Relaxed structures: P63/mmc Cr2AlC(0001) on C2/m NbTe2(20-1)

16 cells of Cr2AlC(0001) on 3 of NbTe2(20-1), with [2-1-10] along [010]; the film is strained by −0.5% and −2.3% in the plane and +0.7% along its normal. The learned potential PET-MAD placed the film on the substrate, for up to three pairs of terminations. DFT then relaxed up to 6 Å on each side of the interface, with the rest of the substrate held and the rest of the film rigid, and the same atoms of each slab alone.

The interface (32 Al, 32 C, 64 Cr, 18 Nb and 36 Te atoms), relaxed in r2SCAN+rVV10:
182
Lattice="-11.0349 0 0 -5.5174 -9.7356 0 0 0 38.4" pbc="T T F"
Te -11.04 -4.24 7.416
Te -7.362 -4.24 7.416
Te -3.683 -4.24 7.416
Te -9.196 -1.142 7.379
Te -5.518 -1.142 7.379
Te -1.839 -1.142 7.379
Te -12.878 -7.592 7.904
Te -9.199 -7.592 7.904
Te -5.521 -7.592 7.904
Nb -9.202 -3.236 9.342
Nb -5.524 -3.236 9.342
Nb -1.845 -3.236 9.342
Nb -11.033 -0.468 9.296
Nb -7.354 -0.468 9.296
Nb -3.676 -0.468 9.296
Nb -11.038 -6.013 9.415
Nb -7.36 -6.013 9.415
Nb -3.682 -6.013 9.415
Te -14.717 -8.621 10.77
Te -11.039 -8.621 10.77
Te -7.361 -8.621 10.77
Te -12.877 -5.327 11.319
Te -9.198 -5.327 11.319
Te -5.52 -5.327 11.319
Te -11.038 -2.27 11.261
Te -7.36 -2.27 11.261
Te -3.682 -2.27 11.261
Te -1.778 -1.078 14.045
Te -12.947 -7.761 14.128
Te -5.514 -7.763 14.082
Te -9.232 -1.156 14.125
Te -5.502 -0.932 14.234
Te -9.212 -7.636 14.343
Te -3.676 -4.459 14.604
Te -11.036 -4.533 14.666
Te -7.425 -4.53 14.681
Nb -5.591 -2.915 15.969
Nb -1.763 -2.878 16.044
Nb -3.348 -0.1 16.034
Nb -7.143 -7.053 16.105
Nb -14.782 -7.019 16.055
Nb -11.016 -0.092 16.071
Nb -7.639 -0.069 16.102
Nb -11.302 -7.043 16.15
Nb -9.287 -2.897 16.159
Te -13.009 -5.38 17.675
Te -5.486 -5.392 17.676
Te -3.725 -2.22 17.834
Te -11.073 -8.942 17.985
Te -9.252 -5.489 18.001
Te -7.343 -2.199 17.973
Te -14.756 -8.789 18.123
Te -7.327 -8.825 18.116
Te -11.075 -2.173 18.075
Cr -14.848 -7.429 20.33
Cr -12.056 -7.411 20.321
Cr -6.601 -7.416 20.346
Cr -13.433 -4.994 20.294
Cr -5.212 -4.993 20.295
Cr -9.339 -2.536 20.316
Cr -10.708 -0.092 20.278
Cr -7.963 -0.087 20.306
Cr -9.324 -7.362 20.375
Cr -10.655 -4.978 20.351
Cr -7.996 -4.986 20.357
Cr -12.063 -2.516 20.384
Cr -6.604 -2.506 20.373
Cr -3.807 -2.498 20.353
Cr -5.195 -0.066 20.382
Cr -2.428 -0.072 20.4
C -12.076 -5.782 21.349
C -3.808 -5.778 21.31
C -5.193 -3.357 21.322
C -2.434 -3.362 21.333
C -9.335 -0.907 21.348
C -13.462 -8.213 21.361
C -10.707 -8.2 21.412
C -7.951 -8.203 21.432
C -5.195 -8.219 21.364
C -6.573 -5.78 21.354
C -10.698 -3.347 21.393
C -7.961 -3.348 21.38
C -6.581 -0.898 21.389
C -3.815 -0.905 21.402
C -1.043 -0.903 21.399
C -9.328 -5.772 21.452
Cr -13.468 -6.584 22.44
Cr -5.181 -6.583 22.447
Cr -3.813 -4.168 22.429
Cr -14.847 -9.025 22.453
Cr -12.099 -9.018 22.478
Cr -9.332 -9.021 22.501
Cr -6.554 -9.024 22.489
Cr -10.723 -6.584 22.488
Cr -7.933 -6.582 22.496
Cr -12.097 -4.162 22.456
Cr -6.559 -4.157 22.451
Cr -9.325 -4.139 22.496
Cr -10.697 -1.714 22.477
Cr -7.96 -1.717 22.471
Cr -5.196 -1.736 22.471
Cr -2.432 -1.736 22.482
Al -5.188 -4.981 24.549
Al -14.845 -7.412 24.55
Al -12.094 -7.411 24.565
Al -9.331 -7.409 24.572
Al -6.561 -7.411 24.567
Al -13.471 -4.982 24.55
Al -10.714 -4.979 24.567
Al -7.943 -4.976 24.569
Al -12.085 -2.552 24.56
Al -6.575 -2.55 24.557
Al -3.814 -2.559 24.555
Al -9.328 -2.539 24.572
Al -10.702 -0.113 24.564
Al -7.954 -0.112 24.56
Al -5.196 -0.118 24.565
Al -2.43 -0.117 24.566
Cr -14.844 -9.024 26.649
Cr -12.086 -9.024 26.649
Cr -9.327 -9.024 26.649
Cr -6.568 -9.024 26.649
Cr -13.465 -6.59 26.649
Cr -10.706 -6.59 26.649
Cr -7.947 -6.59 26.649
Cr -5.189 -6.59 26.649
Cr -12.086 -4.156 26.649
Cr -9.327 -4.156 26.649
Cr -6.568 -4.156 26.649
Cr -3.809 -4.156 26.649
Cr -10.706 -1.722 26.649
Cr -7.947 -1.722 26.649
Cr -5.189 -1.722 26.649
Cr -2.43 -1.722 26.649
C -13.466 -8.209 27.744
C -10.707 -8.209 27.744
C -7.949 -8.209 27.744
C -5.19 -8.209 27.744
C -12.087 -5.775 27.744
C -9.328 -5.775 27.744
C -6.569 -5.775 27.744
C -3.811 -5.775 27.744
C -10.707 -3.341 27.744
C -7.949 -3.341 27.744
C -5.19 -3.341 27.744
C -2.431 -3.341 27.744
C -9.328 -0.907 27.744
C -6.569 -0.907 27.744
C -3.811 -0.907 27.744
C -1.052 -0.907 27.744
Cr -14.845 -7.393 28.817
Cr -12.086 -7.393 28.817
Cr -9.328 -7.393 28.817
Cr -6.569 -7.393 28.817
Cr -13.466 -4.959 28.817
Cr -10.707 -4.959 28.817
Cr -7.948 -4.959 28.817
Cr -5.189 -4.959 28.817
Cr -12.086 -2.525 28.817
Cr -9.328 -2.525 28.817
Cr -6.569 -2.525 28.817
Cr -3.81 -2.525 28.817
Cr -10.707 -0.091 28.817
Cr -7.948 -0.091 28.817
Cr -5.189 -0.091 28.817
Cr -2.431 -0.091 28.817
Al -14.845 -9.018 30.999
Al -12.086 -9.018 30.999
Al -9.328 -9.018 30.999
Al -6.569 -9.018 30.999
Al -13.466 -6.585 30.999
Al -10.707 -6.585 30.999
Al -7.948 -6.585 30.999
Al -5.19 -6.585 30.999
Al -12.086 -4.151 30.999
Al -9.328 -4.151 30.999
Al -6.569 -4.151 30.999
Al -3.81 -4.151 30.999
Al -10.707 -1.717 30.999
Al -7.948 -1.717 30.999
Al -5.19 -1.717 30.999
Al -2.431 -1.717 30.999

The strained slab of P63/mmc Cr2AlC(0001) alone (32 Al, 32 C and 64 Cr atoms), relaxed in r2SCAN+rVV10:
128
Lattice="-11.0349 0 0 -5.5174 -9.7356 0 0 0 24" pbc="T T F"
Cr -14.842 -7.415 6.699
Cr -12.084 -7.415 6.699
Cr -9.325 -7.415 6.699
Cr -6.566 -7.415 6.699
Cr -13.463 -4.981 6.699
Cr -10.704 -4.981 6.699
Cr -7.945 -4.981 6.699
Cr -5.187 -4.981 6.699
Cr -12.084 -2.548 6.699
Cr -9.325 -2.547 6.699
Cr -6.566 -2.547 6.699
Cr -3.807 -2.547 6.699
Cr -10.704 -0.113 6.699
Cr -7.945 -0.114 6.699
Cr -5.187 -0.114 6.699
Cr -2.428 -0.113 6.699
C -13.463 -8.231 7.724
C -10.704 -8.231 7.724
C -7.945 -8.231 7.724
C -5.187 -8.231 7.724
C -12.083 -5.797 7.724
C -9.325 -5.797 7.724
C -6.566 -5.797 7.724
C -3.807 -5.797 7.724
C -10.704 -3.363 7.724
C -7.945 -3.363 7.724
C -5.187 -3.363 7.724
C -2.428 -3.363 7.724
C -9.325 -0.929 7.724
C -6.566 -0.929 7.724
C -3.807 -0.929 7.724
C -1.049 -0.929 7.724
Cr -14.84 -9.042 8.828
Cr -12.081 -9.042 8.827
Cr -9.323 -9.042 8.827
Cr -6.564 -9.042 8.828
Cr -13.461 -6.608 8.828
Cr -10.702 -6.608 8.827
Cr -7.943 -6.608 8.827
Cr -5.185 -6.608 8.828
Cr -12.081 -4.174 8.828
Cr -9.323 -4.174 8.828
Cr -6.564 -4.174 8.828
Cr -3.805 -4.174 8.828
Cr -10.702 -1.74 8.827
Cr -7.943 -1.74 8.828
Cr -5.185 -1.74 8.827
Cr -2.426 -1.74 8.827
Al -14.844 -7.435 10.919
Al -12.086 -7.435 10.918
Al -9.327 -7.435 10.918
Al -6.568 -7.435 10.918
Al -13.465 -5.001 10.919
Al -10.706 -5.001 10.919
Al -7.947 -5.001 10.919
Al -5.189 -5.001 10.919
Al -12.086 -2.567 10.919
Al -9.327 -2.567 10.918
Al -6.568 -2.567 10.918
Al -3.809 -2.567 10.918
Al -10.706 -0.134 10.919
Al -7.947 -0.133 10.919
Al -5.189 -0.134 10.919
Al -2.43 -0.134 10.919
Cr -14.841 -9.045 13.005
Cr -12.082 -9.045 13.005
Cr -9.324 -9.045 13.005
Cr -6.565 -9.045 13.005
Cr -13.462 -6.611 13.005
Cr -10.703 -6.611 13.005
Cr -7.944 -6.611 13.005
Cr -5.186 -6.611 13.005
Cr -12.082 -4.177 13.005
Cr -9.324 -4.177 13.005
Cr -6.565 -4.177 13.005
Cr -3.806 -4.177 13.005
Cr -10.703 -1.743 13.005
Cr -7.944 -1.743 13.005
Cr -5.186 -1.743 13.005
Cr -2.427 -1.743 13.005
C -13.463 -8.23 14.101
C -10.704 -8.23 14.101
C -7.946 -8.23 14.101
C -5.187 -8.23 14.101
C -12.084 -5.796 14.101
C -9.325 -5.796 14.101
C -6.566 -5.796 14.101
C -3.808 -5.796 14.101
C -10.704 -3.362 14.101
C -7.946 -3.362 14.101
C -5.187 -3.362 14.101
C -2.428 -3.362 14.101
C -9.325 -0.928 14.101
C -6.566 -0.928 14.101
C -3.808 -0.928 14.101
C -1.049 -0.928 14.101
Cr -14.842 -7.414 15.173
Cr -12.083 -7.414 15.173
Cr -9.325 -7.414 15.173
Cr -6.566 -7.414 15.173
Cr -13.463 -4.98 15.173
Cr -10.704 -4.98 15.173
Cr -7.945 -4.98 15.173
Cr -5.186 -4.98 15.173
Cr -12.083 -2.546 15.173
Cr -9.325 -2.546 15.173
Cr -6.566 -2.546 15.173
Cr -3.807 -2.546 15.173
Cr -10.704 -0.112 15.173
Cr -7.945 -0.112 15.173
Cr -5.186 -0.112 15.173
Cr -2.428 -0.112 15.173
Al -14.842 -9.039 17.355
Al -12.083 -9.039 17.355
Al -9.325 -9.039 17.355
Al -6.566 -9.039 17.355
Al -13.463 -6.605 17.355
Al -10.704 -6.605 17.355
Al -7.945 -6.605 17.355
Al -5.186 -6.605 17.355
Al -12.083 -4.171 17.355
Al -9.325 -4.171 17.355
Al -6.566 -4.171 17.355
Al -3.807 -4.171 17.355
Al -10.704 -1.738 17.355
Al -7.945 -1.738 17.355
Al -5.186 -1.738 17.355
Al -2.428 -1.738 17.355

The interface (32 Al, 32 C, 64 Cr, 18 Nb and 36 Te atoms), relaxed in r2SCAN+rVV10:
182
Lattice="-11.0349 0 0 -5.5174 -9.7356 0 0 0 38.4" pbc="T T F"
Te -9.196 -1.142 7.332
Te -5.518 -1.142 7.332
Te -1.839 -1.142 7.332
Te -11.04 -4.24 7.369
Te -7.362 -4.24 7.369
Te -3.683 -4.24 7.369
Te -12.878 -7.592 7.857
Te -9.199 -7.592 7.857
Te -5.521 -7.592 7.857
Nb -11.033 -0.468 9.248
Nb -7.354 -0.468 9.248
Nb -3.676 -0.468 9.248
Nb -9.202 -3.236 9.295
Nb -5.524 -3.236 9.295
Nb -1.845 -3.236 9.295
Nb -11.038 -6.013 9.368
Nb -7.36 -6.013 9.368
Nb -3.682 -6.013 9.368
Te -14.717 -8.621 10.723
Te -11.039 -8.621 10.723
Te -7.361 -8.621 10.723
Te -11.038 -2.27 11.214
Te -7.36 -2.27 11.214
Te -3.682 -2.27 11.214
Te -12.877 -5.327 11.271
Te -9.198 -5.327 11.271
Te -5.52 -5.327 11.271
Te -5.51 -7.83 13.926
Te -12.829 -7.808 14.052
Te -9.223 -7.802 14.061
Te -9.148 -1.153 14.097
Te -5.506 -1.157 14.068
Te -1.867 -1.153 14.095
Te -7.33 -4.479 14.571
Te -3.686 -4.48 14.567
Te -11.027 -4.501 14.663
Nb -14.762 -7.093 15.861
Nb -7.289 -7.09 15.866
Nb -11.029 -0.122 15.939
Nb -11.035 -7.086 16.026
Nb -7.286 -0.176 16.004
Nb -3.73 -0.181 16.004
Nb -9.138 -2.936 16.098
Nb -5.503 -2.916 16.097
Nb -1.891 -2.932 16.099
Te -5.504 -5.566 17.454
Te -12.93 -5.566 17.551
Te -9.123 -5.564 17.556
Te -14.719 -8.877 17.831
Te -7.333 -8.871 17.842
Te -11.026 -2.203 17.945
Te -11.029 -8.813 18.088
Te -7.361 -2.236 18.065
Te -3.66 -2.226 18.075
Al -13.69 -5.993 20.345
Al -8.278 -5.998 20.347
Al -5.47 -5.985 20.328
Al -15.121 -8.438 20.459
Al -12.364 -8.422 20.505
Al -9.607 -8.422 20.497
Al -6.851 -8.439 20.46
Al -10.984 -5.95 20.502
Al -12.318 -3.62 20.528
Al -9.651 -3.619 20.529
Al -6.843 -3.593 20.514
Al -4.092 -3.592 20.52
Al -10.987 -1.165 20.484
Al -8.213 -1.159 20.527
Al -2.715 -1.16 20.531
Al -5.461 -1.135 20.549
Cr -6.845 -6.815 22.443
Cr -4.081 -6.816 22.441
Cr -13.746 -9.265 22.489
Cr -10.982 -9.254 22.507
Cr -8.218 -9.264 22.488
Cr -5.464 -9.275 22.465
Cr -12.361 -6.809 22.495
Cr -9.6 -6.808 22.495
Cr -8.233 -4.409 22.505
Cr -5.465 -4.413 22.508
Cr -2.693 -4.409 22.506
Cr -9.61 -1.976 22.503
Cr -6.849 -1.978 22.514
Cr -4.078 -1.978 22.517
Cr -1.317 -1.978 22.507
Cr -10.981 -4.394 22.584
C -5.465 -7.642 23.539
C -13.747 -7.641 23.565
C -10.983 -7.639 23.585
C -8.219 -7.641 23.566
C -12.364 -5.214 23.625
C -9.6 -5.215 23.625
C -6.845 -5.219 23.583
C -4.086 -5.219 23.581
C -10.982 -2.777 23.627
C -8.224 -2.784 23.598
C -5.465 -2.786 23.597
C -2.705 -2.785 23.6
C -9.605 -0.344 23.578
C -6.845 -0.344 23.586
C -4.085 -0.344 23.586
C -1.326 -0.345 23.578
Cr -15.128 -8.456 24.646
Cr -6.839 -8.456 24.647
Cr -12.37 -8.458 24.662
Cr -9.598 -8.458 24.663
Cr -13.752 -6.038 24.667
Cr -10.983 -6.039 24.692
Cr -8.216 -6.037 24.668
Cr -5.466 -6.043 24.651
Cr -12.371 -3.59 24.698
Cr -9.594 -3.59 24.696
Cr -6.845 -3.601 24.675
Cr -4.088 -3.603 24.675
Cr -10.983 -1.152 24.672
Cr -8.228 -1.156 24.67
Cr -5.466 -1.158 24.674
Cr -2.704 -1.156 24.672
Al -13.741 -9.284 26.758
Al -10.982 -9.284 26.758
Al -8.224 -9.284 26.758
Al -5.465 -9.284 26.758
Al -12.362 -6.85 26.758
Al -9.603 -6.85 26.758
Al -6.844 -6.85 26.758
Al -4.086 -6.85 26.758
Al -10.982 -4.417 26.758
Al -8.224 -4.417 26.758
Al -5.465 -4.417 26.758
Al -2.706 -4.417 26.758
Al -9.603 -1.983 26.758
Al -6.844 -1.983 26.758
Al -4.086 -1.983 26.758
Al -1.327 -1.983 26.758
Cr -15.118 -8.464 28.862
Cr -12.359 -8.464 28.862
Cr -9.601 -8.464 28.862
Cr -6.842 -8.464 28.862
Cr -13.739 -6.03 28.862
Cr -10.98 -6.03 28.862
Cr -8.221 -6.03 28.862
Cr -5.463 -6.03 28.862
Cr -12.359 -3.596 28.862
Cr -9.601 -3.596 28.862
Cr -6.842 -3.596 28.862
Cr -4.083 -3.596 28.862
Cr -10.98 -1.162 28.862
Cr -8.221 -1.162 28.862
Cr -5.463 -1.162 28.862
Cr -2.704 -1.162 28.862
C -13.741 -7.649 29.974
C -10.982 -7.649 29.974
C -8.223 -7.649 29.974
C -5.464 -7.649 29.974
C -12.361 -5.215 29.974
C -9.602 -5.215 29.974
C -6.844 -5.215 29.974
C -4.085 -5.215 29.974
C -10.982 -2.782 29.974
C -8.223 -2.782 29.974
C -5.464 -2.782 29.974
C -2.706 -2.782 29.974
C -9.602 -0.348 29.974
C -6.844 -0.348 29.974
C -4.085 -0.348 29.974
C -1.326 -0.348 29.974
Cr -13.74 -9.269 31.015
Cr -10.981 -9.269 31.015
Cr -8.223 -9.269 31.015
Cr -5.464 -9.269 31.015
Cr -12.361 -6.835 31.015
Cr -9.602 -6.835 31.015
Cr -6.843 -6.835 31.015
Cr -4.085 -6.835 31.015
Cr -10.981 -4.401 31.015
Cr -8.223 -4.401 31.015
Cr -5.464 -4.401 31.015
Cr -2.705 -4.401 31.015
Cr -9.602 -1.967 31.015
Cr -6.843 -1.967 31.015
Cr -4.085 -1.967 31.015
Cr -1.326 -1.967 31.015

The strained slab of P63/mmc Cr2AlC(0001) alone (32 Al, 32 C and 64 Cr atoms), relaxed in r2SCAN+rVV10:
128
Lattice="-11.0349 0 0 -5.5174 -9.7356 0 0 0 24" pbc="T T F"
Al -15.098 -7.794 6.758
Al -12.339 -7.794 6.758
Al -9.58 -7.794 6.758
Al -6.822 -7.794 6.757
Al -13.718 -5.36 6.758
Al -10.96 -5.36 6.757
Al -8.201 -5.36 6.757
Al -5.442 -5.36 6.757
Al -12.339 -2.926 6.757
Al -9.58 -2.926 6.758
Al -6.822 -2.926 6.757
Al -4.063 -2.926 6.757
Al -10.96 -0.493 6.757
Al -8.201 -0.492 6.757
Al -5.442 -0.492 6.757
Al -2.683 -0.492 6.758
Cr -13.717 -8.607 8.845
Cr -10.959 -8.607 8.845
Cr -8.2 -8.607 8.845
Cr -5.441 -8.607 8.845
Cr -12.338 -6.173 8.845
Cr -9.579 -6.173 8.845
Cr -6.821 -6.173 8.845
Cr -4.062 -6.173 8.845
Cr -10.959 -3.739 8.845
Cr -8.2 -3.739 8.845
Cr -5.441 -3.739 8.845
Cr -2.682 -3.739 8.845
Cr -9.579 -1.305 8.845
Cr -6.821 -1.305 8.845
Cr -4.062 -1.305 8.845
Cr -1.303 -1.305 8.845
C -15.097 -9.422 9.932
C -12.338 -9.422 9.932
C -9.579 -9.422 9.932
C -6.821 -9.422 9.932
C -13.717 -6.988 9.932
C -10.959 -6.988 9.932
C -8.2 -6.988 9.932
C -5.441 -6.988 9.932
C -12.338 -4.554 9.932
C -9.579 -4.554 9.932
C -6.821 -4.554 9.932
C -4.062 -4.554 9.932
C -10.959 -2.12 9.932
C -8.2 -2.12 9.932
C -5.441 -2.12 9.932
C -2.683 -2.12 9.932
Cr -15.097 -7.802 11.013
Cr -12.338 -7.802 11.013
Cr -9.579 -7.802 11.013
Cr -6.82 -7.802 11.013
Cr -13.717 -5.368 11.013
Cr -10.959 -5.368 11.013
Cr -8.2 -5.368 11.013
Cr -5.441 -5.368 11.013
Cr -12.338 -2.934 11.013
Cr -9.579 -2.934 11.013
Cr -6.82 -2.934 11.013
Cr -4.062 -2.934 11.013
Cr -10.959 -0.5 11.013
Cr -8.2 -0.5 11.013
Cr -5.441 -0.5 11.013
Cr -2.682 -0.5 11.013
Al -13.719 -8.625 13.102
Al -10.96 -8.625 13.102
Al -8.201 -8.625 13.102
Al -5.443 -8.625 13.102
Al -12.339 -6.191 13.102
Al -9.581 -6.191 13.102
Al -6.822 -6.191 13.102
Al -4.063 -6.191 13.102
Al -10.96 -3.757 13.102
Al -8.201 -3.757 13.102
Al -5.443 -3.757 13.102
Al -2.684 -3.757 13.102
Al -9.581 -1.323 13.102
Al -6.822 -1.323 13.102
Al -4.063 -1.323 13.102
Al -1.305 -1.323 13.102
Cr -15.096 -7.804 15.207
Cr -12.337 -7.804 15.207
Cr -9.578 -7.804 15.207
Cr -6.819 -7.804 15.207
Cr -13.716 -5.37 15.207
Cr -10.958 -5.37 15.207
Cr -8.199 -5.37 15.207
Cr -5.44 -5.37 15.207
Cr -12.337 -2.937 15.207
Cr -9.578 -2.937 15.207
Cr -6.819 -2.937 15.207
Cr -4.061 -2.937 15.207
Cr -10.958 -0.503 15.207
Cr -8.199 -0.503 15.207
Cr -5.44 -0.503 15.207
Cr -2.682 -0.503 15.207
C -15.098 -9.424 16.318
C -12.339 -9.424 16.318
C -9.58 -9.424 16.318
C -6.821 -9.424 16.318
C -13.718 -6.99 16.318
C -10.96 -6.99 16.318
C -8.201 -6.99 16.318
C -5.442 -6.99 16.318
C -12.339 -4.556 16.318
C -9.58 -4.556 16.318
C -6.821 -4.556 16.318
C -4.063 -4.556 16.318
C -10.96 -2.122 16.318
C -8.201 -2.122 16.318
C -5.442 -2.122 16.318
C -2.683 -2.122 16.318
Cr -13.718 -8.609 17.359
Cr -10.959 -8.609 17.359
Cr -8.2 -8.609 17.359
Cr -5.442 -8.609 17.359
Cr -12.339 -6.175 17.359
Cr -9.58 -6.175 17.359
Cr -6.821 -6.175 17.359
Cr -4.062 -6.175 17.359
Cr -10.959 -3.741 17.359
Cr -8.2 -3.741 17.359
Cr -5.442 -3.741 17.359
Cr -2.683 -3.741 17.359
Cr -9.58 -1.307 17.359
Cr -6.821 -1.307 17.359
Cr -4.062 -1.307 17.359
Cr -1.304 -1.307 17.359
